Relaxed point defects in InGaO2 (R-3m)

Each is one defect in a periodic cell, named by the atoms that it adds and removes. Nearby atoms may have rearranged, and its site needn't be the most stable one. Unless it was free, the lattice is the bulk crystal's, which may come from another functional.

One interstitial O atom (Ga16In16O33), relaxed in r2SCAN with the lattice free:
65
Lattice="-6.0168 -3.4738 -6.5174 0 -6.9476 6.5175 -6.0168 3.4738 6.5174" pbc="T T T"
O -6.016 -3.474 -4.282
Ga -7.522 -4.343 -3.248
Ga -9.025 -1.74 -3.248
O -6.019 -5.21 -2.265
O -7.494 -2.592 -2.272
O -4.508 -2.61 -2.262
In -6.016 -10.361 -0.011
In -7.467 -7.848 -0.011
In -5.964 -5.243 -0.011
O -9.025 -3.475 0
In -4.459 -2.638 -0.011
In -1.557 -2.638 -0.011
In -7.289 -2.473 -0.023
In -3.008 -0.001 0
O -7.52 -7.818 2.236
O -9.025 -5.249 2.229
O -6.005 -5.219 2.239
O -10.561 -2.588 2.229
O -7.489 -2.588 2.229
O -4.512 -2.608 2.236
O -1.505 -2.608 2.236
O -9.025 0.012 2.239
O -6.017 0 2.236
O -4.51 -7.816 2.251
O -3.008 -5.215 2.251
O -3.008 -0.001 2.254
Ga -6.013 -8.684 3.24
Ga -7.523 -6.079 3.24
Ga -4.512 -6.081 3.25
Ga -9.025 -3.475 3.151
Ga -6.019 -3.474 3.24
Ga -3.008 -3.479 3.24
Ga -10.529 -0.872 3.24
Ga -7.521 -0.872 3.24
Ga -4.511 -0.869 3.27
O -10.524 -4.34 4.221
O -7.526 -4.34 4.221
O -3.008 -1.769 4.245
O -9.025 -1.745 4.221
O -4.539 0.882 4.245
O -9.025 -6.952 4.252
O -6.017 -6.944 4.255
O -3.008 -6.949 4.27
O -4.517 -4.346 4.255
O -1.499 -4.346 4.255
O -6.014 -1.737 4.252
O -7.525 0.864 4.255
In -9.025 -6.888 6.507
In -6.017 -6.887 6.507
In -4.566 -4.374 6.507
In -10.497 -4.325 6.485
In -7.553 -4.325 6.485
In -3.008 -2.006 6.494
In -9.025 -1.776 6.485
In -6.07 -1.769 6.507
In -4.744 1.001 6.494
O -7.523 -4.342 8.768
O -4.513 -4.344 8.753
O -6.028 -1.745 8.757
Ga -9.025 -5.211 9.767
Ga -6.02 -5.21 9.757
Ga -7.521 -2.607 9.767
Ga -4.51 -2.605 9.757
Ga -6.014 0 9.757
O -6.016 -3.47 10.773
